Relaxed surfaces of NdSnCd (Pnma)

Miller indices refer to the conventional cell with roughly a = 7.7 Å, b = 4.7 Å, c = 8.9 Å. A slab's termination, or an adsorbate's site, needn't be the most stable one. Unless it was free, the lattice is the bulk crystal's, which may come from another functional.

A (101) slab (8 Cd, 8 Nd and 8 Sn atoms), relaxed in RPBE:
24
Lattice="4.7341 0 0 0 12.0225 0 0 0 25.3224" pbc="T T F"
Cd 3.551 3.337 7.841
Sn 1.184 8.98 7.772
Nd 3.551 11.358 8.011
Nd 1.184 5.636 8.195
Sn 1.184 1.603 8.652
Cd 3.551 8.168 9.261
Cd 1.184 10.944 10.322
Sn 3.551 5.472 10.545
Cd 1.184 3.71 10.969
Nd 3.551 1.285 11.299
Nd 1.184 7.538 11.633
Sn 3.551 10.007 11.84
Sn 1.184 2.015 13.482
Nd 3.551 4.485 13.689
Nd 1.184 10.738 14.024
Cd 3.551 8.313 14.353
Sn 1.184 6.551 14.778
Cd 3.551 1.078 15
Cd 1.184 3.854 16.061
Sn 3.551 10.419 16.671
Nd 3.551 6.387 17.127
Nd 1.184 0.665 17.311
Cd 1.184 8.686 17.481
Sn 3.551 3.042 17.551

A (101) slab with H added as an adsorbate (16 Cd, 1 H, 16 Nd and 16 Sn atoms), relaxed in RPBE with the first 32 atoms held:
49
Lattice="9.4682 0 0 0 12.0225 0 0 0 25.3224" pbc="T T F"
Sn 1.184 8.98 6.522
Sn 5.918 8.98 6.522
Cd 3.551 3.337 6.591
Cd 8.285 3.337 6.591
Nd 3.551 11.358 6.761
Nd 8.285 11.358 6.761
Nd 1.184 5.636 6.945
Nd 5.918 5.636 6.945
Sn 1.184 1.603 7.402
Sn 5.918 1.603 7.402
Cd 3.551 8.168 8.011
Cd 8.285 8.168 8.011
Cd 1.184 10.944 9.072
Cd 5.918 10.944 9.072
Sn 3.551 5.472 9.295
Sn 8.285 5.472 9.295
Cd 1.184 3.71 9.719
Cd 5.918 3.71 9.719
Nd 3.551 1.285 10.049
Nd 8.285 1.285 10.049
Nd 1.184 7.538 10.383
Nd 5.918 7.538 10.383
Sn 3.551 10.007 10.59
Sn 8.285 10.007 10.59
Sn 1.184 2.015 12.232
Sn 5.918 2.015 12.232
Nd 3.551 4.485 12.439
Nd 8.285 4.485 12.439
Nd 1.184 10.738 12.774
Nd 5.918 10.738 12.774
Cd 3.551 8.313 13.103
Cd 8.285 8.313 13.103
Sn 1.184 6.588 13.484
Sn 5.918 6.559 13.527
Cd 3.547 1.091 13.74
Cd 8.289 1.091 13.74
Cd 1.184 3.829 14.794
Cd 5.918 3.927 14.881
Sn 3.603 10.459 15.36
Sn 8.232 10.459 15.36
Nd 5.918 0.711 16.047
Nd 3.212 6.356 16.035
Nd 8.623 6.356 16.035
Nd 1.184 0.652 16.062
Cd 5.918 8.538 16.207
Cd 1.184 8.936 16.162
Sn 3.541 2.995 16.271
Sn 8.294 2.995 16.271
H 1.184 5.855 16.834

A (101) slab with H added as an adsorbate (16 Cd, 1 H, 16 Nd and 16 Sn atoms), relaxed in RPBE with the first 32 atoms held:
49
Lattice="9.4682 0 0 0 12.0225 0 0 0 25.3224" pbc="T T F"
Sn 1.184 8.98 6.522
Sn 5.918 8.98 6.522
Cd 3.551 3.337 6.591
Cd 8.285 3.337 6.591
Nd 3.551 11.358 6.761
Nd 8.285 11.358 6.761
Nd 1.184 5.636 6.945
Nd 5.918 5.636 6.945
Sn 1.184 1.603 7.402
Sn 5.918 1.603 7.402
Cd 3.551 8.168 8.011
Cd 8.285 8.168 8.011
Cd 1.184 10.944 9.072
Cd 5.918 10.944 9.072
Sn 3.551 5.472 9.295
Sn 8.285 5.472 9.295
Cd 1.184 3.71 9.719
Cd 5.918 3.71 9.719
Nd 3.551 1.285 10.049
Nd 8.285 1.285 10.049
Nd 1.184 7.538 10.383
Nd 5.918 7.538 10.383
Sn 3.551 10.007 10.59
Sn 8.285 10.007 10.59
Sn 1.184 2.015 12.232
Sn 5.918 2.015 12.232
Nd 3.551 4.485 12.439
Nd 8.285 4.485 12.439
Nd 1.184 10.738 12.774
Nd 5.918 10.738 12.774
Cd 3.551 8.313 13.103
Cd 8.285 8.313 13.103
Sn 1.184 6.545 13.541
Sn 5.918 6.553 13.525
Cd 3.533 1.117 13.822
Cd 8.303 1.119 13.826
Cd 1.182 3.789 14.818
Cd 5.92 3.842 14.791
Sn 3.553 10.446 15.365
Sn 8.285 10.449 15.367
Nd 3.543 6.391 15.895
Nd 8.294 6.389 15.895
Nd 5.917 0.666 16.133
Cd 1.183 8.699 16.25
Cd 5.919 8.708 16.222
Sn 3.571 3.073 16.317
Sn 8.266 3.071 16.325
Nd 1.192 0.595 16.478
H 1.238 0.145 18.511

A (101) slab with CH3 added as an adsorbate (1 C, 16 Cd, 3 H, 16 Nd and 16 Sn atoms), relaxed in RPBE with the first 32 atoms held:
52
Lattice="9.4682 0 0 0 12.0225 0 0 0 25.3224" pbc="T T F"
Sn 1.184 8.98 6.522
Sn 5.918 8.98 6.522
Cd 3.551 3.337 6.591
Cd 8.285 3.337 6.591
Nd 3.551 11.358 6.761
Nd 8.285 11.358 6.761
Nd 1.184 5.636 6.945
Nd 5.918 5.636 6.945
Sn 1.184 1.603 7.402
Sn 5.918 1.603 7.402
Cd 3.551 8.168 8.011
Cd 8.285 8.168 8.011
Cd 1.184 10.944 9.072
Cd 5.918 10.944 9.072
Sn 3.551 5.472 9.295
Sn 8.285 5.472 9.295
Cd 1.184 3.71 9.719
Cd 5.918 3.71 9.719
Nd 3.551 1.285 10.049
Nd 8.285 1.285 10.049
Nd 1.184 7.538 10.383
Nd 5.918 7.538 10.383
Sn 3.551 10.007 10.59
Sn 8.285 10.007 10.59
Sn 1.184 2.015 12.232
Sn 5.918 2.015 12.232
Nd 3.551 4.485 12.439
Nd 8.285 4.485 12.439
Nd 1.184 10.738 12.774
Nd 5.918 10.738 12.774
Cd 3.551 8.313 13.103
Cd 8.285 8.313 13.103
Sn 1.184 6.542 13.541
Sn 5.918 6.556 13.525
Cd 3.525 1.121 13.829
Cd 8.31 1.121 13.829
Cd 1.184 3.78 14.822
Cd 5.918 3.84 14.785
Sn 3.554 10.448 15.363
Sn 8.281 10.448 15.363
Nd 3.546 6.386 15.892
Nd 8.289 6.386 15.892
Nd 5.918 0.668 16.117
Cd 1.184 8.684 16.226
Cd 5.918 8.713 16.237
Sn 3.574 3.077 16.324
Sn 8.261 3.077 16.324
Nd 1.184 0.583 16.539
C 1.184 0.133 18.945
H 1.184 11.072 19.158
H 0.293 0.567 19.435
H 2.074 0.567 19.435

A (101) slab with CH3 added as an adsorbate (1 C, 16 Cd, 3 H, 16 Nd and 16 Sn atoms), relaxed in RPBE with the first 32 atoms held:
52
Lattice="9.4682 0 0 0 12.0225 0 0 0 25.3224" pbc="T T F"
Sn 1.184 8.98 6.522
Sn 5.918 8.98 6.522
Cd 3.551 3.337 6.591
Cd 8.285 3.337 6.591
Nd 3.551 11.358 6.761
Nd 8.285 11.358 6.761
Nd 1.184 5.636 6.945
Nd 5.918 5.636 6.945
Sn 1.184 1.603 7.402
Sn 5.918 1.603 7.402
Cd 3.551 8.168 8.011
Cd 8.285 8.168 8.011
Cd 1.184 10.944 9.072
Cd 5.918 10.944 9.072
Sn 3.551 5.472 9.295
Sn 8.285 5.472 9.295
Cd 1.184 3.71 9.719
Cd 5.918 3.71 9.719
Nd 3.551 1.285 10.049
Nd 8.285 1.285 10.049
Nd 1.184 7.538 10.383
Nd 5.918 7.538 10.383
Sn 3.551 10.007 10.59
Sn 8.285 10.007 10.59
Sn 1.184 2.015 12.232
Sn 5.918 2.015 12.232
Nd 3.551 4.485 12.439
Nd 8.285 4.485 12.439
Nd 1.184 10.738 12.774
Nd 5.918 10.738 12.774
Cd 3.551 8.313 13.103
Cd 8.285 8.313 13.103
Sn 1.183 6.572 13.502
Sn 5.918 6.569 13.504
Cd 3.543 1.074 13.726
Cd 8.293 1.074 13.726
Cd 1.183 3.792 14.735
Cd 5.918 3.98 14.899
Sn 3.64 10.446 15.374
Sn 8.195 10.445 15.374
Cd 1.184 8.966 15.919
Nd 1.183 0.624 16.042
Nd 5.918 0.74 16.023
Nd 3.126 6.35 16.142
Nd 8.709 6.35 16.142
Sn 3.534 2.995 16.244
Sn 8.302 2.995 16.244
Cd 5.917 8.446 16.202
C 1.184 5.995 17.965
H 1.186 4.936 18.272
H 0.329 6.468 18.503
H 2.037 6.472 18.503

A (101) slab (16 Cd, 16 Nd and 16 Sn atoms), relaxed in RPBE with the first 32 atoms held:
48
Lattice="9.4682 0 0 0 12.0225 0 0 0 25.3224" pbc="T T F"
Sn 1.184 8.98 6.522
Sn 5.918 8.98 6.522
Cd 3.551 3.337 6.591
Cd 8.285 3.337 6.591
Nd 3.551 11.358 6.761
Nd 8.285 11.358 6.761
Nd 1.184 5.636 6.945
Nd 5.918 5.636 6.945
Sn 1.184 1.603 7.402
Sn 5.918 1.603 7.402
Cd 3.551 8.168 8.011
Cd 8.285 8.168 8.011
Cd 1.184 10.944 9.072
Cd 5.918 10.944 9.072
Sn 3.551 5.472 9.295
Sn 8.285 5.472 9.295
Cd 1.184 3.71 9.719
Cd 5.918 3.71 9.719
Nd 3.551 1.285 10.049
Nd 8.285 1.285 10.049
Nd 1.184 7.538 10.383
Nd 5.918 7.538 10.383
Sn 3.551 10.007 10.59
Sn 8.285 10.007 10.59
Sn 1.184 2.015 12.232
Sn 5.918 2.015 12.232
Nd 3.551 4.485 12.439
Nd 8.285 4.485 12.439
Nd 1.184 10.738 12.774
Nd 5.918 10.738 12.774
Cd 3.551 8.313 13.103
Cd 8.285 8.313 13.103
Sn 1.184 6.546 13.532
Sn 5.918 6.545 13.532
Cd 3.552 1.086 13.765
Cd 8.283 1.086 13.765
Cd 1.184 3.834 14.805
Cd 5.918 3.835 14.806
Sn 3.552 10.422 15.408
Sn 8.283 10.422 15.408
Nd 3.55 6.374 15.877
Nd 8.285 6.374 15.877
Nd 1.184 0.64 16.074
Nd 5.918 0.645 16.079
Cd 1.184 8.681 16.223
Cd 5.918 8.677 16.226
Sn 3.549 3.034 16.311
Sn 8.286 3.034 16.311
